Relaxed structures: amorphous In20Ge14Se50S16

A learned potential made each cell by melting and quenching, and DFT then relaxed it at 0 K.

A cell of the glass, with its volume free (14 Ge, 20 In, 16 S and 50 Se atoms), relaxed in r2SCAN+rVV10:
100
Lattice="14.1488 0 0 0 14.1488 0 0 0 14.1488" pbc="T T T"
Se 2.709 4.671 0.198
In 10.765 3.696 0.302
S 0.06 7.509 0.348
S 4.279 11.913 0.314
Se 13.884 13.149 0.962
Se 11.49 9.638 1.151
Se 5.418 0.918 1.295
In 2.389 13.231 1.254
Se 6.112 4.822 1.576
In 11.989 6.925 1.551
In 7.635 2.469 1.713
Se 13.177 4.415 1.661
In 7.04 13.039 1.711
Se 9.284 0.187 1.812
Se 7.66 8.501 1.988
Se 3.769 8.626 2.237
In 8.597 5.988 2.361
In 1.292 8.121 2.481
Se 9.752 3.623 2.817
Se 13.035 13.843 2.95
Se 6.175 11.3 3.441
In 9.722 9.168 3.565
S 0.307 10.438 3.552
S 10.718 6.908 3.717
Se 10.273 11.767 3.807
Se 2.948 13.635 3.79
Ge 5.571 4.626 3.853
Se 3.29 5.111 4.331
In 6.443 8.312 4.315
Se 6.208 2.458 4.501
Se 0.148 6.996 4.489
In 0.678 12.736 4.688
Se 3.933 8.799 4.829
S 7.026 5.931 4.899
In 4.187 11.468 5.226
Se 10.204 1.285 5.291
Se 12.478 1.904 5.346
Ge 14.058 9.17 5.331
S 7.562 14.032 5.313
Se 12.608 4.255 5.382
In 7.92 11.503 5.506
S 8.344 9.034 5.78
Ge 11.412 11.558 5.889
S 11.923 9.389 5.985
Se 1.529 2.336 6.525
Ge 2.963 4.286 6.55
Se 12.99 13.142 6.535
In 6.957 3.338 6.877
Se 9.374 4.291 6.937
Se 2.133 11.748 6.943
Se 3.988 0.627 7.042
Ge 6.177 13.948 7.068
Se 1.374 9.533 7.199
Ge 14.042 3.891 7.326
Se 5.965 11.606 7.437
S 9.754 11.791 7.406
In 9.644 0.234 7.592
Se 1.39 5.716 7.688
S 4.756 4.162 7.913
Se 11.621 6.97 8.273
S 7.333 1.138 8.476
Se 12.435 3.105 8.838
Ge 9.533 5.755 8.782
S 7.883 7.184 9.15
Se 12.85 10.78 9.192
In 3.989 1.782 9.435
Ge 11.607 8.811 9.731
Se 10.647 0.093 10.011
Se 9.421 10.057 10.053
S 1.971 3.008 10.247
Se 3.714 6.543 10.393
Ge 11.156 11.984 10.373
Se 14.141 14.072 10.471
Se 4.005 13.421 10.703
Se 9.744 4.545 10.782
In 13.684 2.472 11.106
Se 4.963 10.066 11.167
Se 5.523 2.826 11.378
In 8.219 6.456 11.544
Ge 1.848 13.563 11.749
In 3.339 4.383 11.819
S 12.191 8.188 11.791
Se 13.718 5.022 11.928
Ge 4.789 7.819 11.981
S 8.958 9.294 12.067
Se 7.56 13.233 12.253
Se 1.273 11.327 12.393
Se 11.491 11.977 12.699
In 5.139 0.597 12.813
Ge 3.446 10.557 12.937
Ge 11.045 9.666 13.031
S 6.423 6.885 13.132
In 9.502 0.604 13.334
Se 11.958 1.655 13.262
Se 8.322 2.951 13.341
Se 2.293 0.985 13.503
Se 3.167 8.319 13.725
Se 7.503 11.505 13.83
Ge 0.442 5.229 14.07
Se 9.994 6.218 14.093

A cell of the glass, with its volume free (14 Ge, 20 In, 16 S and 50 Se atoms), relaxed in r2SCAN+rVV10:
100
Lattice="14.3552 0 0 0 14.3552 0 0 0 14.3552" pbc="T T T"
Se 2.731 12.604 0.395
Se 10.295 8.673 0.452
Ge 10.747 10.955 0.755
Se 12.861 3.414 0.869
Se 6.48 7.462 0.956
S 2.968 8.817 1.267
Se 8.927 3.819 1.399
Se 5.98 11.25 2.002
S 9.164 11.912 2.005
S 7.988 1.991 2.154
S 12.448 5.1 2.23
S 12.43 11.211 2.254
Ge 4.084 10.16 2.731
Se 3.598 5.679 3.006
Ge 5.475 7.126 3.086
Se 0.057 8.174 3.458
Se 9.16 0.872 3.646
Ge 10.64 11.276 3.582
Se 2.267 11.446 3.574
Se 4.908 2.231 3.951
S 1.181 3.877 4.071
Se 1.581 0.497 4.277
Se 6.987 5.782 4.309
Se 10.094 9.022 4.28
In 12.912 4.005 4.426
S 4.969 8.9 4.351
Se 12.308 1.47 4.5
Ge 4.994 4.504 4.641
In 1.18 6.227 4.87
In 12.486 8.051 5.307
In 1.415 9.731 5.364
Se 11.228 12.646 5.362
Se 5.766 12.776 5.422
Se 9.968 4.671 5.524
Ge 14.151 0.86 5.821
In 3.014 13.169 5.784
In 2.596 2.654 5.873
In 9.484 2.1 5.975
In 5.731 0.942 6.122
S 13.303 5.793 6.161
Se 2.492 7.679 6.626
Se 4.171 4.586 6.794
In 9.292 9.677 6.751
Se 13.535 9.958 6.879
S 14.178 13.375 7.059
Se 9.797 12.166 7.174
S 7.336 2.226 7.417
Se 0.2 2.643 7.434
Se 6.809 9.139 7.374
Se 2.755 11.215 7.476
Se 3.546 0.808 7.564
Ge 9.926 5.611 7.682
Se 10.893 7.767 7.688
In 5.394 11.382 7.664
Se 10.798 1.212 8.019
In 0.633 8.39 8.415
S 7.869 5.618 8.58
In 0.321 0.531 8.978
In 8.58 1.036 9.334
Se 11.122 4.394 9.398
Se 4.5 7.272 9.611
S 0.138 6.257 9.666
In 7.082 7.856 9.737
Se 5.126 12.442 10.019
S 8.904 12.98 10.026
Se 2.559 4.252 10.07
Se 9.549 9.314 10.286
Se 12.517 13.922 10.27
Se 1.549 9.708 10.521
Se 14.029 11.896 10.635
Se 4.825 3.519 10.677
Se 2.272 0.549 10.782
In 8.783 4.559 10.855
Se 11.834 8.802 10.952
In 12.303 6.139 11.065
Ge 7.16 12.32 11.166
Ge 5.022 5.801 11.332
Se 7.562 2.369 11.357
S 13.733 2.897 11.44
Ge 1.64 2.736 11.607
In 1.344 7.385 11.658
Se 7.603 9.902 11.733
Se 7.159 6.409 12.122
Ge 12.748 1.014 12.194
Se 4.81 9.871 12.462
Se 10.506 1.503 12.71
Se 10.371 5.424 12.927
Ge 13.352 11.976 12.91
Se 10.982 12.019 12.986
Se 3.423 6.314 13.146
S 6.92 13.4 13.075
Se 13.918 6.401 13.313
In 2.01 0.195 13.437
In 12.539 8.591 13.601
Se 2.334 2.725 13.832
S 13.8 14.122 13.799
In 5.128 12.005 14.046
Se 0.072 10.335 14.118
Ge 10.723 3.392 14.191
Ge 4.568 8.26 14.175

A cell of the glass, with its volume free (14 Ge, 20 In, 16 S and 50 Se atoms), relaxed in r2SCAN+rVV10:
100
Lattice="14.0624 0 0 0 14.0624 0 0 0 14.0624" pbc="T T T"
In 1.207 7.728 0.065
S 8.273 8.797 0.097
Se 4.742 10.303 0.11
Se 0.57 10.26 0.599
Se 1.978 13.726 0.568
S 10.983 11.229 0.693
Se 11.995 2.608 0.831
Se 8.134 3.689 0.753
Ge 10.489 4.334 0.771
Se 13.708 5.807 0.772
Ge 5.076 6.096 0.99
Se 4.883 3.793 1.481
In 1.931 4.575 1.569
Se 3.082 7.071 1.86
In 6.473 11.295 1.93
Se 0.782 1.069 2.005
Se 12.916 13.699 2.229
S 6.589 7.08 2.288
Ge 8.086 5.438 2.401
Se 10.348 6.037 2.427
Se 5.631 13.65 2.723
S 9.523 1.185 2.901
Se 8.777 11.115 3.265
Se 12.782 8.012 3.386
Ge 11.496 0.789 3.792
In 7.948 13.572 3.867
Se 2.03 3.944 4.04
Se 5.24 9.881 3.97
In 4.691 3.767 4.197
Se 0.804 7.477 4.177
Se 3.84 11.752 4.33
Se 12.426 2.976 4.387
Se 7.641 4.171 4.385
Se 12.116 10.012 4.572
Se 8.542 7.779 4.729
Se 1.503 13.98 5.013
S 4.889 6.207 5.296
Se 5.249 1.564 5.462
In 7.496 10.118 5.479
Ge 7.145 6.159 5.627
Se 2.142 10.544 5.636
Se 11.485 13.263 5.564
In 0.606 2.224 5.737
S 9.187 2.016 6.405
Se 11.689 6.087 6.415
In 0.343 6.156 6.422
Se 7.55 12.938 6.426
S 12.917 9.568 6.533
Ge 2.021 12.574 6.822
In 11.35 3.374 6.939
Ge 9.664 13.935 6.963
S 1.48 4.035 7.291
Se 5.271 2.583 7.563
In 4.171 7.179 7.564
Ge 11.354 8.305 7.6
Se 5.682 9.358 7.613
Se 9.479 9.777 7.686
Se 12.973 1.514 7.832
Se 7.862 5.884 7.835
S 3.979 13.003 7.893
Se 1.624 7.944 7.958
In 7.676 3.207 8.256
Se 0.603 12.645 8.775
In 7.609 8.479 9.12
Se 10.189 13.225 9.115
In 0.448 2.824 9.498
Se 10.107 3.63 9.451
Se 4.321 5.625 9.588
S 12.213 8.192 9.646
Ge 2.671 13.391 9.623
In 1.96 6.475 10.132
Se 2.863 1.661 10.177
S 6.487 13.529 10.215
In 10.941 1.293 10.362
Se 13.812 5.141 10.507
S 8.852 7.15 10.834
Se 6.446 3.352 10.873
Ge 10.568 8.516 11.129
S 6.175 9.735 11.078
Se 9.759 10.757 11.176
Se 13.143 11.476 11.445
Ge 6.877 1.096 11.612
Se 13.259 1.454 11.554
S 3.184 12.351 11.576
In 8.784 3.833 11.946
S 2.307 8.278 11.948
In 1.405 10.63 12.064
In 5.824 12.088 12.208
Se 9.16 1.234 12.498
Se 10.821 5.22 12.643
Se 5.549 6.559 12.785
In 2.944 1.304 12.856
In 13.386 3.8 12.909
Se 2.084 3.758 13.136
Se 11.856 8.096 13.087
Ge 6.287 8.803 13.077
Ge 12.541 10.352 13.423
Se 5.472 0.685 13.492
Ge 9.204 10.717 13.477
S 7.82 12.389 13.859

A cell of the glass, with its volume free (14 Ge, 20 In, 16 S and 50 Se atoms), relaxed in r2SCAN+rVV10:
100
Lattice="14.0905 0 0 0 14.0905 0 0 0 14.0905" pbc="T T T"
S 0.84 3.504 0.088
Se 2.818 14.04 0.416
S 3.218 6.467 0.565
In 8.552 9.103 0.596
In 13.273 8.833 0.763
S 1.63 9.894 0.828
Se 11.845 2.384 0.867
Se 5.631 11.499 0.867
Se 12.595 12.803 0.882
Se 13.546 6.36 1.234
Se 10.011 6.916 1.16
Se 6.87 5.071 1.507
Ge 9.826 1.583 1.617
S 9.309 13.517 2.067
Se 3.68 3.33 2.246
Ge 2.615 1.28 2.463
In 6.189 2.596 2.649
Ge 8.117 6.715 2.71
S 7.382 8.774 2.729
S 0.428 1.317 2.804
Se 11.92 9.639 2.841
Ge 12.843 11.775 3.002
Ge 1.98 10.042 3.092
Se 5.827 13.991 3.153
S 8.808 2.599 3.318
S 0.979 11.996 3.522
Se 4.152 10.605 3.722
Se 1.157 8.065 4.049
In 8.256 0.239 4.31
Se 3.727 0.167 4.366
Se 5.149 6.899 4.384
Ge 0.245 2.234 4.838
Se 8.879 5.975 4.836
S 12.089 12.835 4.784
Se 1.452 4.281 4.863
Se 12.449 5.911 5.115
Se 12.045 2.265 5.269
Ge 5.005 9.064 5.349
Se 6.195 3.36 5.402
S 9.529 8.03 5.41
Se 6.834 10.553 5.717
In 0.127 12.53 6.134
Se 1.473 0.844 6.333
Ge 0.699 8.822 6.283
In 4.039 2.184 6.41
Ge 11.476 7.533 6.459
Ge 0.077 5.246 6.616
Se 12.569 9.597 6.641
Se 8.928 0.069 6.715
In 5.027 6.167 6.879
Se 1.784 10.753 7.084
In 7.658 2.265 7.364
Se 4.123 8.583 7.477
Se 4.968 14.044 7.482
S 1.062 7.018 7.588
In 7.785 9.092 7.604
S 3.512 4.313 7.737
In 12.338 1.901 7.84
Se 7.484 6.411 7.945
Se 9.45 3.848 8.405
Se 12.783 13.371 8.407
Se 13.861 3.905 8.521
S 11.18 6.673 8.495
Se 9.998 10.38 8.738
Se 10.26 1.853 9.466
Ge 4.883 0.7 9.68
Ge 11.006 8.465 9.805
Se 6.339 9.771 9.769
Se 6.47 2.459 9.891
Se 2.718 1.589 10.046
In 4.24 4.03 10.168
In 6.96 7.215 10.409
Se 4.355 6.632 10.677
Ge 13.358 13.665 10.725
Se 13.159 8.707 10.782
In 8.451 10.618 11.038
Se 13.832 1.886 11.168
Se 5.28 13.062 11.246
Se 7.634 13.302 11.313
Se 1.158 5.803 11.418
Se 1.18 12.436 11.402
Se 9.428 7.965 11.477
Se 11.236 13.488 11.796
Se 11.022 4.668 11.863
S 7.199 5.142 12.017
In 11.405 2.021 12.228
Se 12.601 10.064 12.638
In 2.039 1.745 12.679
S 3.995 3.57 12.749
In 13.256 5.34 13.017
Se 5.371 10.265 12.993
S 6.551 8.372 13.193
Ge 2.283 4.993 13.313
In 5.228 6.13 13.272
Se 9.491 11.145 13.495
Se 8.704 2.211 13.661
In 9.043 5.046 13.655
In 0.772 12.151 13.989
Se 6.504 1.523 14.069
In 7.569 12.99 14.063

A cell of the glass, with its volume free (14 Ge, 20 In, 16 S and 50 Se atoms), relaxed in r2SCAN+rVV10:
100
Lattice="14.2517 0 0 0 14.2517 0 0 0 14.2517" pbc="T T T"
S 11.139 5.902 0.037
Se 1.49 10.671 0.084
Ge 2.309 1.3 0.241
Se 7.789 7.745 0.156
Se 11.253 2.283 0.336
Ge 6.876 5.541 0.378
Ge 6.55 12.79 0.372
Se 0.556 2.975 0.484
In 13.066 7.348 0.548
Ge 2.418 8.576 0.484
Se 12.261 12.869 0.649
Se 1.236 6.585 0.937
S 4.537 11.977 0.86
In 9.704 13.143 1.045
S 4.16 1.961 1.273
Se 8.395 4.007 1.264
In 13.514 10.718 1.512
In 13.29 0.907 1.747
Se 1.459 13.969 1.837
Se 7.447 0.114 1.973
Se 5.145 5.881 1.959
S 3.518 8.867 2.494
Se 12.302 8.712 2.668
Ge 4.802 10.715 2.665
Se 7.017 10.08 3.229
In 2.886 1.415 3.375
In 6.453 7.451 3.483
Se 9.093 6.901 3.674
Se 12.278 5.171 3.909
Se 0.113 11.833 3.918
Se 12.404 1.089 4.105
Se 1.884 3.667 4.181
Se 10.311 11.317 4.182
In 1.94 9.953 4.398
In 13.66 7.214 4.456
S 3.963 11.486 4.559
In 13.628 3.218 4.845
Se 8.632 5.145 5.189
Se 1.792 7.588 5.224
In 10.002 8.88 5.241
Se 12.298 11.908 5.223
Se 7.303 12.91 5.569
Se 2.988 0.208 5.656
Se 6.31 2.592 5.666
Se 5.312 7.742 5.847
In 6.35 10.299 6.092
Se 12.396 8.691 6.352
In 5.478 0.295 6.718
In 2.421 2.653 6.73
Se 10.156 1.911 6.809
In 7.418 6.589 6.967
S 3.588 4.891 7.23
In 9.063 13.876 7.259
Se 14.1 2.447 7.41
Se 8.478 9.027 7.377
Ge 5.31 3.587 7.548
S 4.808 11.439 7.764
Se 0.52 6.449 8.024
Se 12.594 13.62 8.046
Se 10.936 5.523 8.197
Ge 12.59 7.248 8.226
S 0.833 10.542 8.286
Se 4.297 1.752 8.702
S 6.951 4.699 8.727
Se 10.809 12.191 8.723
In 8.684 2.703 8.767
Se 7.344 0.381 9.102
S 1.807 14.027 9.135
Ge 0.174 12.496 9.193
In 0.113 4.252 9.308
Se 4.578 8.115 9.62
Ge 5.2 10.43 9.672
S 12.233 8.618 9.962
Ge 14.232 9.631 10.174
Se 7.427 10.396 10.422
Ge 10.73 5.22 10.556
S 1.877 3.261 10.786
Ge 1.214 1.162 10.853
Se 10.466 13.075 10.935
Se 13.145 0.971 11.076
Se 9.809 3.154 11.073
S 9.435 6.925 11.133
In 7.876 12.831 11.055
Se 3.578 11.218 11.241
S 1.169 8.121 11.308
Se 13.807 11.672 11.308
Se 12.977 5.217 11.444
Ge 3.259 8.892 11.42
Se 5.834 2.847 12.37
Se 6.229 5.166 12.401
Se 2.57 0.107 12.497
Se 6.115 13.952 12.619
In 13.053 2.908 12.735
Se 10.669 9.635 13.229
Ge 9.845 7.381 13.296
S 4.075 8.075 13.334
Se 9.867 0.812 13.356
S 12.87 9.455 13.387
In 7.524 2.016 14.123
Se 8.288 11.267 14.217

A cell of the glass, with its volume free (14 Ge, 20 In, 16 S and 50 Se atoms), relaxed in r2SCAN+rVV10:
100
Lattice="14.0387 0 0 0 14.0387 0 0 0 14.0387" pbc="T T T"
Se 13.544 4.636 0.124
S 2.653 2.221 0.52
Se 12.132 11.671 0.522
Se 13.686 1.163 0.782
In 4.469 13.164 0.792
In 0.678 11.299 1.09
Se 5.416 10.743 1.16
Se 10.083 1.203 1.254
In 11.773 3.251 1.598
Ge 11.922 13.745 1.566
In 0.687 7.029 1.692
Se 10.458 5.627 1.917
S 2.388 12.767 2.306
Se 6.696 4.24 2.353
Se 5.4 1.047 2.463
Se 2.201 4.846 2.589
S 4.394 7.803 2.639
S 7.991 8.53 2.755
Se 1.146 9.482 2.912
In 3.536 10.526 3.037
Se 8.642 12.115 3.089
In 8.138 6.095 3.361
In 7.7 0.503 3.577
In 4.663 5.297 3.603
S 12.408 13.473 3.726
Ge 11.709 5.667 3.927
Ge 6.1 8.445 3.902
Se 11.46 9.818 3.986
S 1.187 1.495 4.063
Se 13.457 7.135 4.065
Se 12.537 3.472 4.162
Ge 10.768 12.076 4.331
In 3.711 1.342 4.478
Se 9.551 1.972 4.631
In 1.34 3.992 4.879
Se 5.331 10.423 5.021
Se 6.247 6.618 5.397
Se 9.97 6.332 5.492
Se 4.008 3.614 5.667
In 7.934 11.669 5.707
Ge 10.375 8.732 5.821
Se 3.838 13.297 5.958
Se 0.225 0.987 6.077
S 6.871 14.022 6.125
Se 0.735 11.149 6.244
S 10.292 12.486 6.412
Ge 8.489 1.482 6.628
Se 2.354 7.776 6.723
Se 8.304 9.303 6.75
Ge 1.682 13.293 6.794
Se 0.317 4.795 7.167
Se 7.221 3.524 7.251
Se 12.245 8.441 7.358
Ge 2.038 9.841 7.809
Se 11.195 4.335 8.076
S 4.081 10.714 8.245
S 12.716 0.199 8.401
Ge 12.591 10.882 8.37
S 9.336 0.878 8.6
Se 2.098 4.494 8.636
Ge 3.216 6.644 8.646
Se 8.964 4.636 8.665
Se 5.57 6.286 8.679
Se 2.281 13.753 9.06
In 11.542 2.164 9.523
In 7.438 2.207 9.625
Se 0.585 10.084 9.664
In 11.411 7.816 9.79
Se 5.536 0.44 9.904
Ge 0.216 0.242 9.975
Se 8.778 8.046 10.046
S 8.682 11.979 9.966
Se 3.797 11.32 10.331
S 3.1 7.72 10.571
Se 13.322 6.336 10.823
Se 11.749 10.189 10.911
Se 0.206 2.436 10.992
Ge 9.38 10.227 11.053
In 5.347 5.691 11.178
Se 5.546 10.101 11.414
In 6.701 12.521 11.36
Se 7.272 3.647 11.745
Se 3.44 3.959 11.729
S 13.578 13.13 11.768
Se 10.735 1.79 11.992
In 0.958 8.232 12.017
In 5.393 1.769 12.248
Ge 12.925 1.111 12.508
S 10.194 5.636 12.654
In 8.515 7.499 12.715
Se 1.942 10.6 12.933
Ge 12.28 6.277 13.026
Se 3.001 0.547 13.077
Se 8.78 10.013 13.311
Se 6.081 6.862 13.392
Se 6.845 13.923 13.534
In 4.145 9.039 13.635
Se 2.508 6.926 13.775
S 12.972 8.203 13.909
Se 4.253 3.648 14.008
